Relaxed surfaces of KNa2BiTe3 (P213)

Miller indices refer to the conventional cell with roughly a = 9.8 Å. A slab's termination, or an adsorbate's site, needn't be the most stable one. Unless it was free, the lattice is the bulk crystal's, which may come from another functional.

A (100) slab (8 Bi, 8 K, 16 Na and 24 Te atoms), relaxed in r2SCAN:
56
Lattice="9.9045 0 0 0 9.9045 0 0 0 35.1466" pbc="T T F"
Te 8.881 5.305 7.677
Na 1.778 6.474 8.508
Na 7.795 8.023 8.763
K 5.779 4.211 9.047
Te 4.669 7.556 8.983
Bi 4.478 0.397 9.784
Te 7.256 1.058 10.081
Te 2.368 3.852 10.23
Bi 9.471 4.645 10.395
K 0.738 0.854 10.918
Te 9.899 7.409 11.245
Na 3.189 6.697 11.911
Na 6.699 8.142 12.122
Te 3.837 0.01 12.557
Te 6.043 4.98 12.63
Na 6.701 1.798 13.299
Na 3.105 3.151 13.309
Te 9.884 2.31 14.016
K 9.151 5.682 14.253
Bi 0.415 9.447 14.717
Te 2.595 6.05 15.116
Te 7.542 8.756 15.143
Bi 5.388 5.36 15.424
K 4.187 9.124 15.938
Te 4.974 2.588 16.127
Na 1.757 3.162 16.837
Na 8.092 1.792 16.889
Te 1.099 9.882 17.494
Te 8.806 4.93 17.653
Na 1.813 6.744 18.258
Na 8.147 8.115 18.309
Te 4.931 7.54 19.02
K 5.717 4.172 19.209
Bi 4.516 0.407 19.723
Te 7.309 1.098 20.031
Te 2.363 3.804 20.004
Bi 9.49 4.495 20.429
K 0.754 0.73 20.894
Te 0.02 7.262 21.131
Na 3.204 6.75 21.848
Na 6.799 8.104 21.838
Te 3.862 0.028 22.516
Te 6.068 4.962 22.59
Na 3.206 3.19 23.025
Na 6.716 1.744 23.236
Te 0.006 2.457 23.902
K 9.166 5.807 24.228
Bi 0.433 9.598 24.752
Te 7.536 8.804 24.917
Te 2.648 6.01 25.065
Bi 5.427 5.35 25.362
K 4.125 9.163 26.1
Te 5.235 2.603 26.164
Na 2.11 3.071 26.384
Na 8.126 1.522 26.638
Te 1.024 0.353 27.469

A (110) slab (8 Bi, 8 K, 16 Na and 24 Te atoms), relaxed in r2SCAN:
56
Lattice="9.9045 0 0 0 14.0071 0 0 0 29.4294" pbc="T T F"
Te 8.915 12.215 7.883
K 5.764 10.782 8.308
Bi 0.231 3.47 8.839
Te 7.38 2.87 8.894
Te 2.547 9.751 8.936
K 4.129 2.357 9.437
Bi 9.645 9.943 9.443
Na 1.686 12.832 9.643
Na 7.014 5.85 10
Te 0.235 5.936 10.282
Na 8.084 13.965 10.381
Na 3.122 7.224 10.649
Te 4.842 13.157 10.608
Te 1.084 1.734 10.988
Te 6.101 8.632 11.25
Na 3.136 10.576 12.041
Te 9.838 11.358 12.014
Na 8.069 3.293 12.084
Te 4.875 4.576 12.064
Na 1.705 4.488 12.884
K 9.173 8.058 12.879
Na 6.758 11.441 12.967
Bi 4.502 0.628 13.054
Bi 5.354 7.025 13.567
Te 7.279 0.748 13.833
Te 2.596 7.872 13.814
K 0.747 13.997 14.019
Te 8.783 5.122 14.683
Te 3.831 12.387 14.746
K 5.699 3.512 15.41
Te 2.327 2.754 15.596
Te 7.549 9.637 15.615
Bi 0.402 10.484 15.862
Bi 9.454 2.874 16.375
Na 1.806 6.068 16.463
Na 6.657 13.021 16.546
K 4.221 9.451 16.55
Na 3.117 0.209 17.346
Te 4.886 6.151 17.416
Na 8.088 6.933 17.389
Te 9.828 12.933 17.366
Te 1.149 8.877 18.18
Te 6.036 1.768 18.441
Te 9.794 4.352 18.822
Na 8.074 10.285 18.78
Na 3.132 3.544 19.049
Te 5.187 11.573 19.147
Na 2.061 11.658 19.43
Na 6.639 4.677 19.786
K 9.082 1.145 19.993
Bi 4.692 7.566 19.986
Te 2.427 0.632 20.535
Te 7.499 7.758 20.494
Bi 5.184 0.032 20.591
K 0.811 6.727 21.122
Te 3.963 5.294 21.547

A (111) slab (8 Bi, 8 K, 16 Na and 24 Te atoms), relaxed in r2SCAN with the first 23 atoms held:
56
Lattice="14.0071 0 0 7.0036 12.1305 0 0 0 25.8798" pbc="T T F"
Na 14.958 3.495 10.829
Na 9.554 9.56 10.829
Na 17.509 11.207 10.829
Te 2.606 0.597 11.779
Te 12.187 1.958 11.779
Te 6.217 9.575 11.779
K 11.605 5.43 12.197
K 17.509 7.335 12.197
K 12.907 11.496 12.197
Na 7.004 4.044 12.381
Te 14.903 5.446 13.498
Te 11.272 8.632 13.498
Te 15.846 10.183 13.498
Na 9.497 1.44 13.665
Na 3.502 3.186 13.665
Na 8.012 7.505 13.665
K 0 0 13.994
Te 6.237 1.659 14.782
Te 9.452 4.572 14.782
Te 5.322 5.9 14.782
Bi 13.424 3.707 15.268
Bi 18.092 9.772 15.268
Bi 10.505 10.782 15.268
Te 11.125 0.321 7.863
Te 1.719 2.335 7.863
Te 8.166 9.474 7.863
Na 16.16 5.47 8.294
Na 10.665 7.531 8.294
Na 15.197 11.26 8.294
K 7.004 4.044 8.444
Te 13.126 5.672 9.067
Te 16.539 8.531 9.067
Te 12.356 10.057 9.067
Na 0 0 9.21
Bi 3.939 1.698 9.469
Bi 10.567 2.563 9.469
Bi 6.504 7.87 9.469
Bi 14.007 8.087 10.383
Te 8.051 1.548 10.594
Te 4.319 4.384 10.594
Te 8.641 6.198 10.594
Na 14.007 8.087 15.241
Bi 7.004 4.044 16.133
Na 16.273 5.621 16.34
Na 10.738 7.358 16.34
Na 15.01 11.283 16.34
Te 11.183 0.38 16.357
Te 1.741 2.255 16.357
Te 8.086 9.495 16.357
Te 13.125 5.6 17.436
Te 16.602 8.566 17.436
Te 12.295 10.095 17.436
Na 0 0 17.515
K 4.582 1.241 17.815
K 10.641 3.347 17.815
K 5.788 7.542 17.815

A (210) slab (12 Bi, 12 K, 24 Na and 36 Te atoms), relaxed in r2SCAN with the first 32 atoms held:
84
Lattice="9.9045 0 0 0 22.1472 0 0 0 28.4797" pbc="T T F"
Na 3.148 11.88 11.82
Bi 9.492 14.95 11.841
Bi 4.54 4.982 12.209
Na 8.101 8.052 12.23
Te 4.966 9.034 12.616
Na 1.804 17.923 12.832
Te 7.317 4.933 13.001
Te 3.854 2.32 13.095
K 0.778 4.082 13.069
Te 6.05 13.195 13.195
Te 7.54 21.669 13.252
Na 1.763 8.708 13.451
Bi 0.412 0.184 13.687
Te 4.938 17.642 13.848
K 4.175 21.104 13.892
Na 8.141 18.506 14.089
Na 3.189 14.714 14.391
K 9.127 12.117 14.588
Te 9.891 15.579 14.631
Bi 5.364 10.889 14.793
Na 6.716 2.366 15.028
Te 2.587 11.552 15.228
Te 1.098 20.026 15.285
K 5.73 6.992 15.411
Te 8.807 8.753 15.385
Te 2.365 6.141 15.479
Na 6.756 15.298 15.648
Te 0.014 2.04 15.864
Na 3.148 3.021 16.249
Bi 9.492 6.091 16.27
Bi 4.54 18.271 16.639
Na 8.101 21.341 16.66
Bi 5.393 14.045 7.175
Te 4.365 16.812 7.803
Na 7.479 17.541 7.865
Te 6.349 20.557 8.128
Te 8.008 14.441 8.162
K 1.137 12.915 8.523
Te 4.416 11.88 8.78
Te 7.658 7.976 8.959
Na 1.891 4.354 9.083
Bi 0.363 8.958 9.239
K 4.331 8.029 9.271
Te 4.96 4.219 9.444
Na 1.663 17.461 9.376
Na 8.162 4.986 9.888
Bi 5.161 18.934 10.038
K 9.165 21.13 10.035
Te 9.89 2.318 10.157
Na 2.888 1.243 10.303
Te 2.639 20.21 10.648
Na 6.835 11.15 10.66
K 5.772 15.439 10.799
Te 1.405 6.836 10.876
Te 8.747 17.648 10.931
Te 2.335 14.982 11.103
Na 6.95 2.096 11.33
Te 0.065 10.938 11.317
Te 5.017 0.136 17.163
Na 1.997 8.977 17.15
Te 7.287 18.239 17.377
Te 3.795 15.573 17.549
Te 6.357 4.237 17.603
K 0.82 17.782 17.681
Te 7.591 13.011 17.831
Na 1.883 22.07 17.82
Na 7.841 9.83 18.177
Te 4.938 8.756 18.323
K 4.212 12.091 18.444
Bi 0.209 14.287 18.442
Na 3.21 6.087 18.592
Te 0.008 6.855 19.035
Na 6.616 15.76 19.104
Bi 5.315 2.116 19.241
K 9.283 3.045 19.209
Na 6.843 6.72 19.396
Te 2.706 3.098 19.52
Te 9.369 21.34 19.7
K 6.089 20.306 19.957
Te 3.056 18.779 20.318
Te 1.397 12.663 20.352
Na 2.527 15.68 20.615
Te 9.317 16.409 20.677
Bi 0.441 19.176 21.304
